Relaxed point defects in ErGaS3 (Ama2)

Each is one defect in a periodic cell, named by the atoms that it adds and removes. Nearby atoms may have rearranged, and its site needn't be the most stable one. Unless it was free, the lattice is the bulk crystal's, which may come from another functional.

Ga in place of one S atom (Er10Ga11S29, charge -1), relaxed in r2SCAN+rVV10:
50
Lattice="-7.6612 0 6.2777 0 -10.3234 3.1389 11.4919 0 6.2777" pbc="T T T"
S 0.931 -2.305 1.259
Er 0.948 -6.886 3.219
Ga 0.935 -2.505 3.471
Ga -2.915 -2.424 3.482
Ga 4.815 -2.4 3.477
S -4.811 -1.499 4.412
S -0.941 -1.47 4.376
S 2.815 -1.453 4.369
S 6.731 -1.502 4.404
S 2.867 -7.889 4.64
S -2.859 -4.485 4.569
S 0.945 -4.513 4.592
S 4.739 -4.459 4.565
S -0.97 -7.884 4.657
Er 6.701 -3.555 6.216
Er -0.967 -3.556 6.287
Er -4.782 -3.542 6.259
Er 2.864 -3.524 6.277
Ga -4.833 -7.852 6.741
Ga 6.77 -7.856 6.692
Ga 2.753 -8.068 6.947
Ga -0.869 -8.066 6.979
S 8.629 -2.304 7.534
S -2.884 -2.208 7.533
S 0.943 -2.218 7.547
S 4.937 -8.822 7.615
S 8.665 -8.826 7.598
S 4.811 -2.272 7.55
S -3.022 -8.829 7.688
S -4.84 -5.761 7.797
S 6.769 -5.76 7.755
S 10.542 -5.781 7.793
S -1.048 -5.656 7.843
S 2.922 -5.647 7.811
Ga 0.97 -9.749 8.426
Er 0.955 -6.867 9.151
Er 4.797 -6.807 9.353
Er 8.644 -6.856 9.47
Er -2.906 -6.824 9.454
Ga 0.958 -2.506 9.766
Ga 4.781 -2.47 9.773
S -0.906 -7.959 10.741
S 2.854 -7.951 10.737
S 2.864 -1.542 10.678
S 6.681 -7.971 10.795
S 0.943 -4.592 10.808
S 4.821 -4.537 10.862
Er 2.861 -3.598 12.49
Ga 2.876 -7.841 12.963
S 4.745 -8.83 13.881

Ga in place of one S atom (Er10Ga11S29, charge -3), relaxed in r2SCAN+rVV10:
50
Lattice="-7.6612 0 6.2777 0 -10.3234 3.1389 11.4919 0 6.2777" pbc="T T T"
S 0.933 -2.262 1.378
Er 0.969 -6.764 3.26
Ga 0.965 -0.957 3.306
Ga 4.881 -2.517 3.518
Ga -2.97 -2.483 3.555
S 6.802 -1.561 4.403
S -0.969 -7.994 4.508
S 2.898 -7.983 4.507
S -1.169 -1.541 4.484
S 3.098 -1.536 4.471
S -2.997 -4.571 4.62
S 0.95 -4.607 4.647
S 4.851 -4.607 4.585
Er -0.921 -3.619 6.147
Er 2.828 -3.602 6.131
Er 6.711 -3.568 6.228
Er -4.804 -3.449 6.364
Ga -4.849 -7.846 6.72
Ga 6.746 -7.825 6.696
Ga -0.868 -8.078 6.826
Ga 2.78 -8.053 6.816
S -3.012 -8.855 7.586
S 4.927 -8.808 7.617
S 8.654 -8.803 7.586
S 0.965 -2.363 7.555
S 4.781 -2.407 7.592
S -2.797 -2.306 7.582
S 8.574 -2.3 7.597
S -4.823 -5.761 7.766
S -1.021 -5.759 7.775
S 6.76 -5.752 7.79
S 2.936 -5.734 7.781
S 10.527 -5.745 7.807
Ga 0.967 -9.406 7.991
Er 0.962 -6.894 9.192
Er -2.874 -6.876 9.379
Er 4.78 -6.796 9.377
Er 8.637 -6.846 9.472
Ga 0.994 -2.586 9.767
Ga 4.764 -2.535 9.81
S 2.857 -1.552 10.67
S 6.619 -1.514 10.704
S -0.913 -7.976 10.762
S 6.671 -8.019 10.77
S 2.876 -7.945 10.78
S 1.012 -4.624 10.885
S 4.791 -4.558 10.971
Er 2.881 -3.486 12.598
Ga 2.885 -7.796 12.99
S 4.743 -8.791 13.901

Ga in place of one S atom (Er10Ga11S29, charge +2, atomic moments summing to 0.6 μB), loosely relaxed in r2SCAN+rVV10:
50
Lattice="-7.6612 0 6.2777 0 -10.3234 3.1389 11.4919 0 6.2777" pbc="T T T"
S 0.966 -2.226 1.314
Er 0.913 -6.809 3.109
Ga 0.946 -2.488 3.51
Ga -2.942 -2.388 3.544
Ga 4.813 -2.425 3.548
S 2.867 -8.156 4.415
S -0.949 -8.059 4.48
S -0.929 -1.477 4.458
S 2.823 -1.467 4.455
S -4.823 -1.449 4.472
S 6.68 -1.44 4.481
S -2.887 -4.489 4.575
S 0.95 -4.542 4.601
S 4.789 -4.525 4.607
Er 2.872 -3.522 6.239
Er -0.998 -3.565 6.259
Er -4.806 -3.502 6.263
Er 6.699 -3.472 6.323
Ga 3.439 -7.664 6.427
Ga -1.018 -8.008 6.722
Ga -4.852 -7.896 6.666
Ga 6.829 -7.874 6.672
S -2.973 -8.858 7.597
S 8.658 -8.861 7.581
S 4.911 -8.841 7.576
S -2.87 -2.29 7.609
S 4.736 -2.292 7.607
S 0.935 -2.216 7.568
S 8.621 -2.211 7.611
S 2.795 -5.908 7.666
S -4.836 -5.788 7.715
S -0.933 -5.84 7.723
S 6.708 -5.794 7.72
S 10.505 -5.798 7.719
Ga 0.838 -10.192 9.146
Er -2.921 -6.778 9.308
Er 4.814 -6.772 9.437
Er 8.622 -6.818 9.437
Er 0.908 -6.623 9.499
Ga 4.766 -2.401 9.834
Ga 0.949 -2.298 9.838
S -0.968 -8 10.707
S 2.824 -8.013 10.685
S 6.68 -8.04 10.723
S 2.868 -1.436 10.746
S 4.748 -4.51 10.869
S 0.952 -4.436 10.86
Er 2.877 -3.478 12.589
Ga 2.875 -7.894 12.939
S 4.755 -8.849 13.854

Ga in place of one S atom (Er10Ga11S29, charge +4, atomic moments summing to 0.7 μB), loosely relaxed in r2SCAN+rVV10:
50
Lattice="-7.6612 0 6.2777 0 -10.3234 3.1389 11.4919 0 6.2777" pbc="T T T"
S 0.996 -2.219 1.324
Er 0.948 -6.755 3.096
Ga 0.956 -2.419 3.531
Ga 4.774 -2.44 3.543
Ga -2.873 -2.355 3.556
S -0.992 -8.199 4.293
S 2.898 -8.185 4.335
S 6.681 -1.452 4.449
S -4.809 -1.485 4.467
S 2.865 -1.464 4.463
S -0.926 -1.438 4.478
S 4.833 -4.576 4.593
S -2.868 -4.528 4.57
S 0.953 -4.536 4.592
Er -0.982 -3.494 6.208
Er 2.899 -3.509 6.189
Ga -1.58 -7.741 6.317
Er -4.807 -3.503 6.258
Er 6.686 -3.388 6.334
Ga 3.44 -7.679 6.355
Ga -4.931 -7.916 6.592
Ga 6.773 -7.844 6.599
S -3.032 -8.893 7.507
S 4.924 -8.857 7.495
S -0.872 -5.991 7.582
S 2.803 -5.933 7.625
S -2.856 -2.346 7.608
S 4.714 -2.274 7.614
S 0.961 -2.204 7.641
S 8.624 -2.196 7.62
S -4.817 -5.833 7.675
S 6.716 -5.811 7.654
S 10.517 -5.808 7.67
Er -2.913 -6.784 9.267
Er 4.827 -6.766 9.366
Er 8.611 -6.711 9.363
Er 0.963 -6.534 9.459
Ga 4.779 -2.435 9.834
Ga 0.959 -2.391 9.911
S -0.848 -8.141 10.602
S 2.785 -8.137 10.623
S 6.702 -8.036 10.643
S 2.873 -1.442 10.746
S 0.945 -4.484 10.934
S 4.727 -4.55 10.864
Ga 0.982 -9.905 11.184
Er 2.897 -3.41 12.611
Ga 2.937 -7.849 12.906
S 0.995 -8.96 13.607
S 4.733 -8.872 13.829

Ga in place of one S atom (Er10Ga11S29, charge -2, atomic moments summing to 0.6 μB), relaxed in r2SCAN+rVV10:
50
Lattice="-7.6612 0 6.2777 0 -10.3234 3.1389 11.4919 0 6.2777" pbc="T T T"
S 0.936 -2.267 1.412
Er 0.958 -6.762 3.266
Ga 0.946 -1.085 3.38
Ga 4.864 -2.503 3.534
Ga -2.961 -2.485 3.565
S 6.786 -1.554 4.424
S -0.996 -8.009 4.501
S 2.908 -8.007 4.512
S -4.86 -1.517 4.45
S -1.154 -1.525 4.519
S 3.066 -1.522 4.496
S -2.989 -4.571 4.624
S 4.847 -4.596 4.599
S 0.949 -4.617 4.672
Er -0.925 -3.617 6.162
Er 2.83 -3.595 6.153
Er 6.703 -3.551 6.254
Er -4.803 -3.456 6.376
Ga 6.787 -7.851 6.671
Ga -4.869 -7.837 6.727
Ga -1.037 -7.999 6.797
Ga 2.957 -7.993 6.802
Ga 0.962 -9.21 7.487
S -3.036 -8.858 7.613
S 4.967 -8.825 7.624
S 8.666 -8.826 7.58
S 0.961 -2.383 7.577
S 4.771 -2.407 7.616
S -2.806 -2.311 7.6
S 8.581 -2.295 7.612
S -4.822 -5.767 7.786
S -1.025 -5.791 7.769
S 2.95 -5.781 7.769
S 6.754 -5.775 7.759
S 10.532 -5.769 7.788
Er 0.968 -6.858 9.246
Er -2.881 -6.859 9.415
Er 4.811 -6.789 9.412
Er 8.63 -6.837 9.448
Ga 0.989 -2.56 9.792
Ga 4.766 -2.523 9.834
S -0.902 -8.025 10.73
S 2.874 -7.983 10.745
S 2.857 -1.547 10.7
S 6.686 -8.021 10.781
S 1.001 -4.616 10.896
S 4.791 -4.56 10.983
Er 2.881 -3.49 12.616
Ga 2.887 -7.827 12.971
S 4.741 -8.802 13.903

Ga in place of one Er atom (Er9Ga11S30, charge -2), relaxed in r2SCAN+rVV10:
50
Lattice="-7.6612 0 6.2777 0 -10.3234 3.1389 11.4919 0 6.2777" pbc="T T T"
S 0.958 -2.296 1.348
Ga 0.973 -6.859 3.223
Ga 4.811 -2.442 3.543
Ga 0.958 -2.486 3.58
Ga -2.898 -2.439 3.557
S -0.982 -1.494 4.432
S 2.902 -1.493 4.432
S -0.954 -8.057 4.453
S 2.909 -8.04 4.459
S -4.791 -1.49 4.48
S 6.707 -1.487 4.469
S -2.907 -4.526 4.596
S 0.963 -4.548 4.601
S 4.824 -4.525 4.605
Er -0.913 -3.541 6.207
Er 2.828 -3.532 6.212
Er -4.772 -3.567 6.332
Er 6.688 -3.517 6.296
Ga -0.962 -7.867 6.65
Ga 2.888 -7.864 6.654
Ga 6.71 -7.874 6.702
Ga -4.824 -7.848 6.756
S -2.861 -8.819 7.589
S 0.967 -8.81 7.575
S 4.794 -8.818 7.607
S 8.618 -8.829 7.59
S -2.832 -2.309 7.603
S 0.959 -2.332 7.635
S 4.759 -2.335 7.634
S 8.611 -2.282 7.61
S -0.934 -5.789 7.736
S -4.764 -5.769 7.768
S 2.89 -5.787 7.752
S 6.694 -5.791 7.762
S 10.5 -5.772 7.782
Er -2.905 -6.805 9.388
Er 0.961 -6.802 9.398
Er 4.795 -6.806 9.433
Er 8.661 -6.825 9.43
Ga 0.965 -2.439 9.852
Ga 4.782 -2.42 9.863
S -0.948 -7.985 10.757
S 2.87 -7.965 10.8
S 6.694 -7.98 10.795
S 2.867 -1.499 10.771
S 0.949 -4.532 10.896
S 4.785 -4.521 10.902
Er 2.872 -3.579 12.605
Ga 2.914 -7.839 13.044
S 4.786 -8.838 13.914

Ga in place of one Er atom (Er9Ga11S30, charge -1, atomic moments summing to 0.7 μB), loosely relaxed in r2SCAN+rVV10:
50
Lattice="-7.6612 0 6.2777 0 -10.3234 3.1389 11.4919 0 6.2777" pbc="T T T"
S 0.956 -2.288 1.328
Ga 0.969 -6.887 3.223
Ga 0.96 -2.529 3.548
Ga 4.8 -2.447 3.539
Ga -2.893 -2.438 3.557
S -0.865 -7.992 4.435
S 2.814 -7.975 4.432
S -0.955 -1.516 4.429
S 2.875 -1.517 4.427
S -4.797 -1.492 4.47
S 6.707 -1.49 4.453
S 0.961 -4.603 4.584
S -2.902 -4.531 4.608
S 4.823 -4.532 4.608
Er 2.843 -3.552 6.223
Er -0.924 -3.55 6.221
Er -4.783 -3.56 6.319
Er 6.696 -3.509 6.291
Ga -0.938 -7.853 6.657
Ga 2.864 -7.851 6.654
Ga 6.708 -7.868 6.692
Ga -4.816 -7.827 6.748
S -2.856 -8.804 7.566
S 0.967 -8.818 7.579
S 4.778 -8.816 7.572
S 8.619 -8.815 7.599
S -2.838 -2.318 7.597
S 0.963 -2.335 7.617
S 4.759 -2.334 7.62
S 8.619 -2.292 7.61
S -4.839 -5.77 7.81
S -0.94 -5.789 7.756
S 2.881 -5.792 7.764
S 6.71 -5.792 7.766
S 10.578 -5.768 7.836
Er -2.912 -6.788 9.383
Er 0.965 -6.818 9.425
Er 4.795 -6.816 9.428
Er 8.665 -6.805 9.43
Ga 0.968 -2.447 9.839
Ga 4.78 -2.442 9.848
S -0.978 -8.004 10.747
S 2.885 -7.979 10.823
S 6.711 -7.989 10.795
S 2.871 -1.503 10.76
S 0.953 -4.538 10.9
S 4.785 -4.535 10.894
Er 2.875 -3.576 12.595
Ga 2.905 -7.821 13.055
S 4.795 -8.755 14.018
